Relaxed surfaces of BaFe2As2 (I4/mmm)

Miller indices refer to the conventional cell with roughly a = 4.0 Å, c = 13.1 Å. A slab's termination, or an adsorbate's site, needn't be the most stable one. Unless it was free, the lattice is the bulk crystal's, which may come from another functional.

A (103) slab (16 As, 8 Ba and 16 Fe atoms), relaxed in r2SCAN:
40
Lattice="8.0778 0 0 1.7606 8.9534 0 0 0 26.2069" pbc="T T F"
Fe 1.993 2.329 8.28
Fe 6.032 2.329 8.28
As 3.908 8.902 8.437
As 7.947 8.902 8.437
As 4.001 3.524 8.686
As 8.04 3.524 8.686
Ba 1.939 6.304 8.743
Ba 5.978 6.304 8.743
Fe 4.172 1.08 9.37
Fe 8.211 1.08 9.37
Fe 3.945 8.657 10.874
Fe 7.984 8.657 10.874
As 4.042 6.274 11.435
As 8.081 6.274 11.435
Ba 2.097 3.497 11.599
Ba 6.136 3.497 11.599
As 0.175 0.719 11.811
As 4.213 0.719 11.811
Fe 2.024 7.3 12.361
Fe 6.063 7.3 12.361
Fe 4.121 5.92 13.846
Fe 8.159 5.92 13.846
As 4.209 3.548 14.396
As 8.248 3.548 14.396
Ba 2.287 0.771 14.608
Ba 6.326 0.771 14.608
As 2.103 6.946 14.772
As 6.141 6.946 14.772
Fe 2.199 4.563 15.333
Fe 6.238 4.563 15.333
Fe 4.251 3.187 16.837
Fe 8.289 3.187 16.837
As 0.383 0.743 17.521
As 4.422 0.743 17.521
Ba 4.206 6.917 17.464
Ba 8.245 6.917 17.464
As 2.236 4.318 17.77
As 6.275 4.318 17.77
Fe 2.391 1.938 17.927
Fe 6.43 1.938 17.927
